Relaxed structures from a DFT study of CF2 adsorbed on hydroxylated hexagonal La2O3(0001), with 10.0 OH per nm²

They can include metastable forms and reference structures, such as a clean host or a free molecule. Learned potentials proposed many of the starting structures, and made any amorphous part.

A slab (CF2H12La36O60), relaxed in r2SCAN+rVV10 with the first 45 atoms held:
111
Lattice="11.7859 0 0 -5.893 10.2069 0 0 0 29" pbc="T T F"
O 1.963 1.134 5
O 5.891 1.134 5
O 9.82 1.134 5
O -0.001 4.536 5
O 3.927 4.536 5
O 7.856 4.536 5
O -1.966 7.938 5
O 1.963 7.938 5
O 5.891 7.938 5
La -0.001 2.267 5.603
La 3.928 2.267 5.603
La 7.856 2.267 5.603
La -1.965 5.67 5.603
La 1.963 5.67 5.603
La 5.892 5.67 5.603
La -3.93 9.072 5.603
La -0.001 9.072 5.603
La 3.928 9.072 5.603
O 3.926 0 7.106
O 7.855 0 7.106
O 11.784 0 7.106
O 1.962 3.402 7.106
O 5.891 3.402 7.106
O 9.82 3.402 7.106
O -0.002 6.805 7.106
O 3.926 6.805 7.106
O 7.855 6.805 7.106
La 1.96 1.131 8.585
La 5.888 1.131 8.585
La 9.817 1.131 8.585
La -0.005 4.533 8.585
La 3.924 4.533 8.585
La 7.853 4.533 8.585
La -1.969 7.936 8.585
La 1.96 7.936 8.585
La 5.888 7.936 8.585
O -0.004 2.265 9.241
O 3.924 2.265 9.241
O 7.853 2.265 9.241
O -1.968 5.668 9.241
O 1.96 5.668 9.241
O 5.889 5.668 9.241
O -3.933 9.07 9.241
O -0.004 9.07 9.241
O 3.924 9.07 9.241
O 5.888 1.045 10.993
O 1.906 1.125 10.968
O 9.871 1.125 10.967
O 5.888 8.021 11.002
O -0.005 4.619 11.136
O -1.944 7.897 11.14
O 1.935 7.897 11.14
O 3.981 4.564 11.167
O 7.797 4.564 11.167
La 3.896 2.189 11.681
La 7.881 2.189 11.681
La -0.004 2.293 11.72
La -3.916 9.092 11.706
La -0.004 9.095 11.702
La 3.907 9.092 11.706
La -2.023 5.614 11.758
La 2.014 5.614 11.758
La 5.889 5.827 11.779
O 5.889 2.688 13.244
O 2.265 3.117 13.198
O 9.512 3.117 13.198
O 3.551 0.111 13.323
O 8.226 0.111 13.323
O -4.123 7.202 13.294
O 4.114 7.203 13.294
O -0.004 0.695 13.51
H 5.888 3.571 13.703
O -0.004 8.724 14.017
O -1.654 5.816 14.16
O 1.645 5.816 14.16
O 5.888 5.077 14.261
La 2.002 1.229 14.766
La 9.775 1.229 14.766
La 3.593 4.503 14.758
La 8.184 4.503 14.758
La -2.15 8.046 14.852
La 2.141 8.046 14.852
La 5.888 0.769 14.952
La 5.888 7.418 14.98
La -0.004 5.097 15.608
O -4.308 9.15 15.61
O 4.299 9.15 15.61
O 4.216 2.392 15.707
O 7.561 2.392 15.708
O -1.696 3.501 16.125
O 1.687 3.501 16.125
O 3.798 6.388 16.244
O 7.979 6.388 16.244
O -1.563 9.795 16.366
O 1.555 9.795 16.366
O -0.005 7.208 16.453
H -4.235 9.452 16.527
H 4.226 9.452 16.527
H 3.85 2.147 16.57
H 7.927 2.147 16.57
H 1.801 2.921 16.896
H 9.976 2.921 16.896
H 3.7 0.03 16.956
H 8.077 0.03 16.956
H -0.005 8.035 16.954
F 2.189 1.119 17.151
F 9.588 1.119 17.151
H -3.722 6.485 17.197
H 3.714 6.485 17.197
O 5.889 9.569 18.48
C -0.004 0.408 18.909

A slab (CF2H12La36O60), relaxed in r2SCAN+rVV10 with the first 45 atoms held:
111
Lattice="11.7859 0 0 -5.893 10.2069 0 0 0 29" pbc="T T F"
O 1.963 1.134 5
O 5.891 1.134 5
O 9.82 1.134 5
O -0.001 4.536 5
O 3.927 4.536 5
O 7.856 4.536 5
O -1.966 7.938 5
O 1.963 7.938 5
O 5.891 7.938 5
La -0.001 2.267 5.603
La 3.928 2.267 5.603
La 7.856 2.267 5.603
La -1.965 5.67 5.603
La 1.963 5.67 5.603
La 5.892 5.67 5.603
La -3.93 9.072 5.603
La -0.001 9.072 5.603
La 3.928 9.072 5.603
O 3.926 0 7.106
O 7.855 0 7.106
O 11.784 0 7.106
O 1.962 3.402 7.106
O 5.891 3.402 7.106
O 9.82 3.402 7.106
O -0.002 6.805 7.106
O 3.926 6.805 7.106
O 7.855 6.805 7.106
La 1.96 1.131 8.585
La 5.888 1.131 8.585
La 9.817 1.131 8.585
La -0.005 4.533 8.585
La 3.924 4.533 8.585
La 7.853 4.533 8.585
La -1.969 7.936 8.585
La 1.96 7.936 8.585
La 5.888 7.936 8.585
O -0.004 2.265 9.241
O 3.924 2.265 9.241
O 7.853 2.265 9.241
O -1.968 5.668 9.241
O 1.96 5.668 9.241
O 5.889 5.668 9.241
O -3.933 9.07 9.241
O -0.004 9.07 9.241
O 3.924 9.07 9.241
O 1.924 1.132 10.962
O 5.89 1.069 11.004
O 9.847 1.127 10.97
O 5.891 7.995 10.991
O -0.013 4.603 11.129
O -1.942 7.916 11.116
O 1.931 7.898 11.107
O 3.969 4.547 11.208
O 7.824 4.554 11.194
La 3.881 2.189 11.692
La 7.888 2.204 11.67
La 0.002 2.259 11.725
La 1.998 5.632 11.732
La -2.01 5.659 11.746
La -3.939 9.1 11.738
La 0.004 9.097 11.684
La 3.932 9.076 11.705
La 5.896 5.821 11.785
O 5.92 2.743 13.201
O 2.108 3.063 13.249
O 3.599 0.148 13.335
O 8.12 0.086 13.288
O -0.046 0.381 13.324
O 9.648 3.043 13.313
O -4.107 7.207 13.278
O 4.085 7.168 13.274
H 5.908 3.612 13.685
O -0.03 8.65 13.991
O -1.666 5.798 14.121
O 1.608 5.792 14.103
O 5.912 5.113 14.259
La 9.755 1.083 14.659
La 3.627 4.553 14.706
La 5.899 0.753 14.812
La 2.011 1.215 14.786
La 8.162 4.541 14.77
La 2.056 7.941 14.894
La -2.087 7.978 14.935
La 5.894 7.482 14.959
La -0.01 4.744 15.405
O 4.236 2.369 15.547
O 7.722 2.314 15.626
O -4.251 9.188 15.64
O 4.242 9.139 15.664
O -0.11 2.152 16.061
O 3.86 6.441 16.194
O 7.842 6.489 16.203
O 0.062 6.95 16.31
H 3.874 2.159 16.427
O 2.053 3.973 16.403
O -1.374 9.766 16.408
O 1.577 9.82 16.373
H 7.855 1.996 16.528
O -2.086 4.357 16.635
H 3.979 9.264 16.585
H -4.149 9.396 16.58
H 3.87 0.065 16.925
C -0.844 1.798 17.008
H 2.073 3.241 17.036
H 0.909 9.644 17.048
F 2.446 1.231 17.107
H 3.638 6.184 17.094
H 8.182 6.184 17.051
H -0.035 7.246 17.219
H -2.2 3.846 17.44
F -0.384 2.306 18.188

A slab (CF2H12La36O60), relaxed in r2SCAN+rVV10 with the first 45 atoms held:
111
Lattice="11.7859 0 0 -5.893 10.2069 0 0 0 29" pbc="T T F"
O 1.963 1.134 5
O 5.891 1.134 5
O 9.82 1.134 5
O -0.001 4.536 5
O 3.927 4.536 5
O 7.856 4.536 5
O -1.966 7.938 5
O 1.963 7.938 5
O 5.891 7.938 5
La -0.001 2.267 5.603
La 3.928 2.267 5.603
La 7.856 2.267 5.603
La -1.965 5.67 5.603
La 1.963 5.67 5.603
La 5.892 5.67 5.603
La -3.93 9.072 5.603
La -0.001 9.072 5.603
La 3.928 9.072 5.603
O 3.926 0 7.106
O 7.855 0 7.106
O 11.784 0 7.106
O 1.962 3.402 7.106
O 5.891 3.402 7.106
O 9.82 3.402 7.106
O -0.002 6.805 7.106
O 3.926 6.805 7.106
O 7.855 6.805 7.106
La 1.96 1.131 8.585
La 5.888 1.131 8.585
La 9.817 1.131 8.585
La -0.005 4.533 8.585
La 3.924 4.533 8.585
La 7.853 4.533 8.585
La -1.969 7.936 8.585
La 1.96 7.936 8.585
La 5.888 7.936 8.585
O -0.004 2.265 9.241
O 3.924 2.265 9.241
O 7.853 2.265 9.241
O -1.968 5.668 9.241
O 1.96 5.668 9.241
O 5.889 5.668 9.241
O -3.933 9.07 9.241
O -0.004 9.07 9.241
O 3.924 9.07 9.241
O 5.904 1.018 11.04
O 1.906 1.159 11.029
O 9.863 1.171 11.042
O 5.893 7.957 10.979
O 4.006 4.57 11.078
O 7.787 4.565 11.089
O -1.95 7.883 11.136
O -0.021 4.598 11.203
O 1.928 7.884 11.159
La 3.919 2.205 11.687
La 7.856 2.219 11.684
La 0.004 2.272 11.721
La 2.054 5.604 11.736
La 5.892 5.795 11.739
La -0.018 9.039 11.668
La -2.076 5.632 11.777
La -3.973 9.105 11.77
La 3.976 9.107 11.774
O 5.881 2.762 13.238
O 2.592 3.248 13.297
O -4.088 7.242 13.313
O 4.073 7.249 13.336
O 5.871 9.981 13.327
O 3.656 0.184 13.424
O 9.132 3.205 13.375
O 8.209 0.092 13.512
H 5.898 3.662 13.667
O -0.003 8.675 14.043
O -0.016 2.615 14.06
O 1.702 5.84 14.102
O 5.901 5.156 14.246
O -1.774 5.822 14.171
La 5.865 0.779 14.696
La 1.861 1.372 14.771
La 9.919 1.405 14.763
La 5.942 7.739 14.788
La 2.083 7.959 14.834
La 3.698 4.573 14.855
La 8.067 4.561 14.943
La -2.069 7.992 14.993
La -0.011 4.688 15.19
O 4.207 2.261 15.733
O 7.556 2.19 15.796
O -4.009 9.348 15.819
O 4.053 9.366 16.053
O 3.853 6.577 16.19
O 1.892 3.611 16.342
O 7.84 6.561 16.271
O -0.03 6.887 16.284
F 0.02 1.199 16.363
O -1.89 3.565 16.367
H -4.558 9.447 16.61
O -1.089 9.696 16.618
H 7.718 2.205 16.744
H 4.101 2.272 16.688
O 1.349 9.446 16.849
C 4.759 9.136 17.041
H 3.925 6.735 17.135
H 0.353 9.551 17.064
H -1.784 10.093 17.147
H -1.687 3.201 17.234
H 1.757 3.298 17.24
H 7.763 6.86 17.18
H 0.041 7.287 17.154
H 1.926 9.842 17.508
F 4.159 9.727 18.174

A slab (CF2H12La36O60), relaxed in r2SCAN+rVV10 with the first 45 atoms held:
111
Lattice="11.7859 0 0 -5.893 10.2069 0 0 0 29" pbc="T T F"
O 1.963 1.134 5
O 5.891 1.134 5
O 9.82 1.134 5
O -0.001 4.536 5
O 3.927 4.536 5
O 7.856 4.536 5
O -1.966 7.938 5
O 1.963 7.938 5
O 5.891 7.938 5
La -0.001 2.267 5.603
La 3.928 2.267 5.603
La 7.856 2.267 5.603
La -1.965 5.67 5.603
La 1.963 5.67 5.603
La 5.892 5.67 5.603
La -3.93 9.072 5.603
La -0.001 9.072 5.603
La 3.928 9.072 5.603
O 3.926 0 7.106
O 7.855 0 7.106
O 11.784 0 7.106
O 1.962 3.402 7.106
O 5.891 3.402 7.106
O 9.82 3.402 7.106
O -0.002 6.805 7.106
O 3.926 6.805 7.106
O 7.855 6.805 7.106
La 1.96 1.131 8.585
La 5.888 1.131 8.585
La 9.817 1.131 8.585
La -0.005 4.533 8.585
La 3.924 4.533 8.585
La 7.853 4.533 8.585
La -1.969 7.936 8.585
La 1.96 7.936 8.585
La 5.888 7.936 8.585
O -0.004 2.265 9.241
O 3.924 2.265 9.241
O 7.853 2.265 9.241
O -1.968 5.668 9.241
O 1.96 5.668 9.241
O 5.889 5.668 9.241
O -3.933 9.07 9.241
O -0.004 9.07 9.241
O 3.924 9.07 9.241
O 5.891 7.912 10.931
O 5.878 1.056 11.021
O 1.903 1.167 11.027
O 9.875 1.172 11.027
O 3.971 4.564 11.093
O 7.782 4.562 11.079
O -1.904 7.902 11.134
O 1.93 7.913 11.137
O -0.004 4.561 11.351
La 3.9 2.232 11.685
La 7.86 2.228 11.693
La -2.079 5.648 11.744
La 5.881 5.772 11.736
La -3.987 9.087 11.718
La 0.009 9.085 11.682
La 4.011 9.101 11.729
La -0.007 2.212 11.795
La 2.056 5.657 11.767
O 5.97 9.793 13.136
O 5.855 2.793 13.194
O 2.416 3.264 13.317
O 9.264 3.286 13.344
O -4.025 7.157 13.262
O 4.054 7.204 13.264
O 3.634 0.169 13.424
O 8.14 0.242 13.4
H 5.877 3.645 13.698
O -1.664 5.911 14.111
O 0.03 8.659 14.07
O 5.869 5.206 14.249
O 1.684 5.904 14.178
O -0.079 2.213 14.302
La 5.923 7.809 14.732
La 5.859 0.804 14.795
La 2.004 1.353 14.79
La 8.084 4.745 14.837
La -2.116 8.081 14.795
La 2.191 8.107 14.832
La 9.59 1.412 14.892
La -0.015 4.489 14.864
La 3.669 4.682 14.868
O 4.202 2.397 15.683
O 7.403 2.568 15.7
O 4.381 9.449 15.722
O -4.233 9.396 15.802
O 3.959 6.678 16.218
O -1.829 3.64 16.328
O 1.77 3.562 16.294
O -3.803 6.66 16.273
O 1.698 10.129 16.327
O -1.499 9.82 16.453
H 4.081 2.182 16.615
H 7.486 2.246 16.604
H 4.1 9.271 16.625
H -3.718 9.376 16.619
O -0.461 6.636 16.715
H 3.664 6.707 17.134
C 0.777 7.193 17.101
H 1.765 3.748 17.237
H -3.94 6.935 17.181
H -0.97 9.476 17.182
H 1.414 9.739 17.16
H -1.969 3.63 17.277
H -0.947 6.334 17.507
F 1.359 6.192 17.923
F 0.413 8.152 18.109

A slab (CF2H12La36O60), relaxed in r2SCAN+rVV10 with the first 45 atoms held:
111
Lattice="11.7859 0 0 -5.893 10.2069 0 0 0 29" pbc="T T F"
O 1.963 1.134 5
O 5.891 1.134 5
O 9.82 1.134 5
O -0.001 4.536 5
O 3.927 4.536 5
O 7.856 4.536 5
O -1.966 7.938 5
O 1.963 7.938 5
O 5.891 7.938 5
La -0.001 2.267 5.603
La 3.928 2.267 5.603
La 7.856 2.267 5.603
La -1.965 5.67 5.603
La 1.963 5.67 5.603
La 5.892 5.67 5.603
La -3.93 9.072 5.603
La -0.001 9.072 5.603
La 3.928 9.072 5.603
O 3.926 0 7.106
O 7.855 0 7.106
O 11.784 0 7.106
O 1.962 3.402 7.106
O 5.891 3.402 7.106
O 9.82 3.402 7.106
O -0.002 6.805 7.106
O 3.926 6.805 7.106
O 7.855 6.805 7.106
La 1.96 1.131 8.585
La 5.888 1.131 8.585
La 9.817 1.131 8.585
La -0.005 4.533 8.585
La 3.924 4.533 8.585
La 7.853 4.533 8.585
La -1.969 7.936 8.585
La 1.96 7.936 8.585
La 5.888 7.936 8.585
O -0.004 2.265 9.241
O 3.924 2.265 9.241
O 7.853 2.265 9.241
O -1.968 5.668 9.241
O 1.96 5.668 9.241
O 5.889 5.668 9.241
O -3.933 9.07 9.241
O -0.004 9.07 9.241
O 3.924 9.07 9.241
O 5.88 1.043 11.02
O 1.898 1.18 11.026
O 9.896 1.204 11.025
O 5.87 7.927 10.969
O 3.969 4.57 11.106
O 7.785 4.594 11.085
O 0.009 4.558 11.223
O -1.916 7.861 11.161
O 1.929 7.869 11.17
La 0 9.07 11.648
La 3.906 2.205 11.701
La 7.864 2.225 11.687
La 5.886 5.775 11.718
La -3.981 9.111 11.727
La 3.974 9.152 11.729
La 0.007 2.244 11.827
La -2.036 5.597 11.765
La 2.029 5.601 11.778
O 5.876 2.771 13.219
O 5.957 9.954 13.176
O 9.163 3.269 13.336
O -4.051 7.245 13.338
O 3.517 0.029 13.435
O 8.186 0.264 13.362
O 2.588 3.159 13.372
O 4.014 7.422 13.394
H 5.87 3.662 13.659
O 0.047 8.744 14
O 5.814 5.214 14.194
O 1.746 5.754 14.216
O -1.67 5.871 14.168
O -0.059 2.513 14.325
La 5.876 7.852 14.716
La -2.074 8.061 14.743
La 6.037 0.836 14.78
La 1.871 1.295 14.834
La 8.05 4.732 14.831
La 2.08 7.956 14.816
La 9.737 1.436 14.859
La 3.682 4.507 14.951
La -0.027 4.675 15.417
O 4.197 2.123 15.688
O 7.303 2.579 15.767
O 5.559 10.067 15.964
O 3.946 6.818 16.174
O 7.796 6.825 16.158
F 0.043 7.175 16.224
O 2.145 10.024 16.16
O -3.239 9.652 16.341
O 1.984 3.441 16.387
O 9.672 3.493 16.351
H 4.008 2.12 16.633
H 7.777 2.593 16.607
H -3.89 9.261 16.929
H -1.728 9.713 16.925
O -0.726 9.719 16.856
H 5.442 10.036 16.92
H -0.392 8.808 16.969
H -3.756 6.798 17.092
H 3.95 6.86 17.134
H 1.982 10.09 17.106
H 1.533 3.592 17.233
H -1.64 3.688 17.18
F -0.104 4.473 17.724
C -1.618 6.657 18.543
O -0.857 6.938 19.325

A slab (CF2H12La36O60), relaxed in r2SCAN+rVV10 with the first 45 atoms held:
111
Lattice="11.7859 0 0 -5.893 10.2069 0 0 0 29" pbc="T T F"
O 1.963 1.134 5
O 5.891 1.134 5
O 9.82 1.134 5
O -0.001 4.536 5
O 3.927 4.536 5
O 7.856 4.536 5
O -1.966 7.938 5
O 1.963 7.938 5
O 5.891 7.938 5
La -0.001 2.267 5.603
La 3.928 2.267 5.603
La 7.856 2.267 5.603
La -1.965 5.67 5.603
La 1.963 5.67 5.603
La 5.892 5.67 5.603
La -3.93 9.072 5.603
La -0.001 9.072 5.603
La 3.928 9.072 5.603
O 3.926 0 7.106
O 7.855 0 7.106
O 11.784 0 7.106
O 1.962 3.402 7.106
O 5.891 3.402 7.106
O 9.82 3.402 7.106
O -0.002 6.805 7.106
O 3.926 6.805 7.106
O 7.855 6.805 7.106
La 1.96 1.131 8.585
La 5.888 1.131 8.585
La 9.817 1.131 8.585
La -0.005 4.533 8.585
La 3.924 4.533 8.585
La 7.853 4.533 8.585
La -1.969 7.936 8.585
La 1.96 7.936 8.585
La 5.888 7.936 8.585
O -0.004 2.265 9.241
O 3.924 2.265 9.241
O 7.853 2.265 9.241
O -1.968 5.668 9.241
O 1.96 5.668 9.241
O 5.889 5.668 9.241
O -3.933 9.07 9.241
O -0.004 9.07 9.241
O 3.924 9.07 9.241
O 1.916 1.136 11.003
O 5.869 1.055 11.015
O 7.755 4.559 11.031
O 5.888 7.931 10.961
O 9.871 1.212 11.053
O 3.947 4.564 11.126
O 1.947 7.933 11.116
O -1.871 7.869 11.183
O 0.016 4.543 11.322
La 3.884 2.216 11.689
La 7.834 2.255 11.728
La 5.882 5.758 11.724
La -3.946 9.061 11.695
La 0.029 9.093 11.684
La 3.997 9.142 11.715
La 0.031 2.211 11.78
La -2.085 5.585 11.767
La 2.047 5.679 11.787
O 5.761 2.722 13.249
O 3.996 7.357 13.247
O -5.608 9.863 13.181
O 2.356 3.147 13.344
O 3.642 0.104 13.413
O 8.092 0.337 13.415
O -3.969 7.105 13.351
O 9.035 3.398 13.453
H 5.905 3.627 13.657
O -1.486 5.922 14.019
O 5.823 5.147 14.109
O 0.119 8.695 14.11
O 1.811 5.822 14.216
O -0.22 2.211 14.277
La 1.817 1.167 14.693
La 5.86 7.792 14.681
La -2.041 8.035 14.662
La 5.875 0.824 14.794
La 0.031 4.449 14.915
La 3.706 4.483 14.907
La 2.237 8.03 14.925
La 9.452 1.531 14.979
La 8.056 4.941 15.05
O 4.434 9.51 15.707
O 4.057 2.052 15.78
O 7.231 2.698 15.757
O -3.994 9.221 15.879
O 3.846 6.581 16.155
O 1.818 3.331 16.33
O -1.886 3.639 16.349
O 1.756 10.136 16.299
F -2.578 6.648 16.492
H 3.615 2.239 16.616
O 6.575 6.371 16.558
H 4.178 9.354 16.623
H 7.286 2.57 16.71
H -4.103 8.747 16.71
H 4.584 6.514 16.783
O -1.059 9.465 16.821
O 0.549 7.354 16.925
C 0.236 6.184 17.13
H 1.548 3.62 17.208
H -1.793 4.008 17.234
H 7.265 6.614 17.184
H -0.511 8.719 17.161
H 1.518 10.041 17.226
H -1.85 9.53 17.365
F -0.306 6.031 18.417

A slab (CF2H12La36O60), relaxed in r2SCAN+rVV10 with the first 45 atoms held:
111
Lattice="11.7859 0 0 -5.893 10.2069 0 0 0 29" pbc="T T F"
O 1.963 1.134 5
O 5.891 1.134 5
O 9.82 1.134 5
O -0.001 4.536 5
O 3.927 4.536 5
O 7.856 4.536 5
O -1.966 7.938 5
O 1.963 7.938 5
O 5.891 7.938 5
La -0.001 2.267 5.603
La 3.928 2.267 5.603
La 7.856 2.267 5.603
La -1.965 5.67 5.603
La 1.963 5.67 5.603
La 5.892 5.67 5.603
La -3.93 9.072 5.603
La -0.001 9.072 5.603
La 3.928 9.072 5.603
O 3.926 0 7.106
O 7.855 0 7.106
O 11.784 0 7.106
O 1.962 3.402 7.106
O 5.891 3.402 7.106
O 9.82 3.402 7.106
O -0.002 6.805 7.106
O 3.926 6.805 7.106
O 7.855 6.805 7.106
La 1.96 1.131 8.585
La 5.888 1.131 8.585
La 9.817 1.131 8.585
La -0.005 4.533 8.585
La 3.924 4.533 8.585
La 7.853 4.533 8.585
La -1.969 7.936 8.585
La 1.96 7.936 8.585
La 5.888 7.936 8.585
O -0.004 2.265 9.241
O 3.924 2.265 9.241
O 7.853 2.265 9.241
O -1.968 5.668 9.241
O 1.96 5.668 9.241
O 5.889 5.668 9.241
O -3.933 9.07 9.241
O -0.004 9.07 9.241
O 3.924 9.07 9.241
O 5.88 1.05 11.013
O 1.885 1.161 11.04
O 9.9 1.178 11.04
O 5.881 7.937 10.964
O 3.966 4.576 11.105
O 7.786 4.571 11.086
O -1.912 7.875 11.104
O 1.94 7.907 11.133
O -0.001 4.555 11.254
La 3.9 2.218 11.673
La 7.862 2.215 11.684
La -2.059 5.635 11.743
La 5.887 5.781 11.724
La -3.954 9.068 11.735
La -0.008 9.075 11.661
La 3.984 9.115 11.747
La -0.002 2.249 11.813
La 2.036 5.644 11.76
O 5.858 2.8 13.18
O -5.713 9.896 13.238
O 2.459 3.184 13.312
O 9.221 3.242 13.334
O -4.038 7.111 13.29
O 4.031 7.295 13.322
O 3.641 0.114 13.368
O 8.151 0.256 13.393
H 5.866 3.663 13.663
O 0.043 8.675 13.995
O -1.637 5.853 14.119
O 5.818 5.204 14.225
O 1.723 5.8 14.165
O -0.087 2.369 14.455
La 5.874 0.792 14.737
La 1.905 1.215 14.656
La 5.903 7.799 14.744
La 3.683 4.585 14.847
La 8.052 4.73 14.771
La 9.599 1.433 14.899
La 2.106 8.012 14.895
La -1.985 8.011 14.952
La -0.03 4.647 15.187
O 4.065 2.266 15.63
O 7.331 2.541 15.694
O -4.093 9.33 15.844
O 4.37 9.451 15.759
O 3.877 6.625 16.22
O 7.918 6.611 16.299
O 0.029 6.926 16.265
O -2 3.657 16.357
O 1.686 9.962 16.357
O -1.163 9.74 16.533
H 4.069 2.233 16.592
H 7.47 2.336 16.625
H 3.934 9.335 16.611
H -4.105 9.017 16.753
C 1.917 3.561 17.014
H 0.978 9.828 17.002
H -1.887 10.176 16.99
H 3.863 6.552 17.178
H -0.003 7.243 17.172
F 1.811 2.131 17.292
H -2.101 3.706 17.311
H 7.934 6.537 17.256
F 3.113 3.857 17.741
O 0.892 4.121 17.728
H 0.884 3.788 18.642

A slab (CF2H12La36O60), relaxed in r2SCAN+rVV10 with the first 45 atoms held:
111
Lattice="11.7859 0 0 -5.893 10.2069 0 0 0 29" pbc="T T F"
O 1.963 1.134 5
O 5.891 1.134 5
O 9.82 1.134 5
O -0.001 4.536 5
O 3.927 4.536 5
O 7.856 4.536 5
O -1.966 7.938 5
O 1.963 7.938 5
O 5.891 7.938 5
La -0.001 2.267 5.603
La 3.928 2.267 5.603
La 7.856 2.267 5.603
La -1.965 5.67 5.603
La 1.963 5.67 5.603
La 5.892 5.67 5.603
La -3.93 9.072 5.603
La -0.001 9.072 5.603
La 3.928 9.072 5.603
O 3.926 0 7.106
O 7.855 0 7.106
O 11.784 0 7.106
O 1.962 3.402 7.106
O 5.891 3.402 7.106
O 9.82 3.402 7.106
O -0.002 6.805 7.106
O 3.926 6.805 7.106
O 7.855 6.805 7.106
La 1.96 1.131 8.585
La 5.888 1.131 8.585
La 9.817 1.131 8.585
La -0.005 4.533 8.585
La 3.924 4.533 8.585
La 7.853 4.533 8.585
La -1.969 7.936 8.585
La 1.96 7.936 8.585
La 5.888 7.936 8.585
O -0.004 2.265 9.241
O 3.924 2.265 9.241
O 7.853 2.265 9.241
O -1.968 5.668 9.241
O 1.96 5.668 9.241
O 5.889 5.668 9.241
O -3.933 9.07 9.241
O -0.004 9.07 9.241
O 3.924 9.07 9.241
O 5.887 7.916 10.94
O 5.873 1.062 11.016
O 1.897 1.159 11.029
O 9.881 1.18 11.03
O 3.967 4.563 11.109
O 7.776 4.565 11.077
O -1.895 7.886 11.132
O 1.943 7.915 11.141
O -0.003 4.559 11.3
La 3.891 2.224 11.686
La 7.859 2.226 11.699
La -2.072 5.636 11.749
La 5.884 5.773 11.733
La -3.967 9.071 11.716
La 0.012 9.089 11.673
La 4.013 9.117 11.733
La -0.005 2.231 11.794
La 2.043 5.651 11.758
O 5.83 2.775 13.215
O 6.059 9.785 13.186
O 2.377 3.222 13.306
O 9.241 3.307 13.329
O -4.02 7.115 13.269
O 4.047 7.286 13.294
O 3.613 0.116 13.421
O 8.158 0.247 13.398
H 5.871 3.64 13.698
O 0.052 8.709 14.035
O -1.619 5.932 14.123
O 5.832 5.202 14.235
O 1.728 5.874 14.162
O -0.141 2.19 14.321
La 1.91 1.264 14.726
La 5.915 7.805 14.73
La 5.866 0.801 14.828
La 8.081 4.772 14.806
La -2.078 8.076 14.802
La 2.182 8.07 14.817
La 9.547 1.428 14.942
La -0.003 4.472 14.919
La 3.656 4.602 14.87
O 4.113 2.241 15.711
O 7.321 2.595 15.699
O 4.415 9.458 15.73
O -4.111 9.383 15.868
O 3.874 6.648 16.203
O 1.855 3.479 16.326
O -1.943 3.607 16.296
O -3.829 6.703 16.268
O 1.786 10.048 16.311
O 0.188 7.277 16.532
H 3.751 2.364 16.596
H 7.506 2.49 16.638
H 4.029 9.321 16.602
O -1.108 9.573 16.58
H -4.077 8.872 16.683
H -0.202 8.061 17.007
H 1.288 9.934 17.127
H 1.562 3.819 17.179
H -1.789 3.975 17.172
C 0.009 6.045 17.187
H -3.511 6.58 17.169
H 3.763 6.676 17.158
H -1.745 9.96 17.186
F -1.253 6.213 17.86
F 0.9 6.071 18.278

A slab (CF2H12La36O60), relaxed in r2SCAN+rVV10 with the first 45 atoms held:
111
Lattice="11.7859 0 0 -5.893 10.2069 0 0 0 29" pbc="T T F"
O 1.963 1.134 5
O 5.891 1.134 5
O 9.82 1.134 5
O -0.001 4.536 5
O 3.927 4.536 5
O 7.856 4.536 5
O -1.966 7.938 5
O 1.963 7.938 5
O 5.891 7.938 5
La -0.001 2.267 5.603
La 3.928 2.267 5.603
La 7.856 2.267 5.603
La -1.965 5.67 5.603
La 1.963 5.67 5.603
La 5.892 5.67 5.603
La -3.93 9.072 5.603
La -0.001 9.072 5.603
La 3.928 9.072 5.603
O 3.926 0 7.106
O 7.855 0 7.106
O 11.784 0 7.106
O 1.962 3.402 7.106
O 5.891 3.402 7.106
O 9.82 3.402 7.106
O -0.002 6.805 7.106
O 3.926 6.805 7.106
O 7.855 6.805 7.106
La 1.96 1.131 8.585
La 5.888 1.131 8.585
La 9.817 1.131 8.585
La -0.005 4.533 8.585
La 3.924 4.533 8.585
La 7.853 4.533 8.585
La -1.969 7.936 8.585
La 1.96 7.936 8.585
La 5.888 7.936 8.585
O -0.004 2.265 9.241
O 3.924 2.265 9.241
O 7.853 2.265 9.241
O -1.968 5.668 9.241
O 1.96 5.668 9.241
O 5.889 5.668 9.241
O -3.933 9.07 9.241
O -0.004 9.07 9.241
O 3.924 9.07 9.241
O 5.871 1.045 11.008
O 1.899 1.159 11.041
O 9.89 1.188 11.035
O 5.879 7.943 10.968
O 3.959 4.569 11.096
O 7.779 4.582 11.078
O -1.904 7.866 11.125
O 1.943 7.902 11.13
O 0.013 4.559 11.301
La 3.901 2.223 11.686
La 7.849 2.222 11.676
La -2.055 5.623 11.748
La 5.878 5.784 11.715
La -3.956 9.073 11.742
La 0.003 9.071 11.651
La 3.984 9.13 11.744
La -0.003 2.229 11.818
La 2.056 5.646 11.796
O 5.848 2.762 13.201
O -5.683 9.909 13.214
O 9.162 3.275 13.317
O -4.032 7.1 13.312
O 3.668 0.076 13.415
O 8.142 0.288 13.399
O 2.503 3.148 13.38
O 3.986 7.394 13.355
H 5.825 3.665 13.619
O 0.079 8.649 13.997
O 5.772 5.183 14.129
O 1.759 5.78 14.202
O -1.672 5.863 14.166
O -0.144 2.35 14.369
La 5.889 0.783 14.73
La 1.891 1.264 14.705
La 8.02 4.771 14.723
La 5.896 7.824 14.757
La 9.545 1.463 14.915
La 2.138 7.988 14.91
La -1.97 8.056 14.878
La 3.715 4.517 15.032
La -0.001 4.604 15.165
O 4.122 2.159 15.732
F 7.34 2.582 15.675
O -4.044 9.255 15.821
O 4.494 9.555 15.79
F -2.039 3.679 16.223
O 3.865 6.715 16.233
O 0.02 6.908 16.326
O 1.761 10.063 16.288
O 1.753 3.49 16.43
O 7.336 6.374 16.43
O -1.235 9.755 16.523
H 4.112 1.744 16.604
H 4.09 9.356 16.641
H -3.783 9.271 16.748
H 6.002 3.626 16.955
H 6.131 5.174 16.972
H -0.526 9.3 16.992
O 5.489 4.432 17.11
H 7.459 0.12 17.191
H 4.067 6.591 17.165
H 7.727 6.685 17.25
H 2.055 3.31 17.324
H 0.12 7.027 17.274
C -2.016 5.813 18.503
O -1.241 5.111 18.922
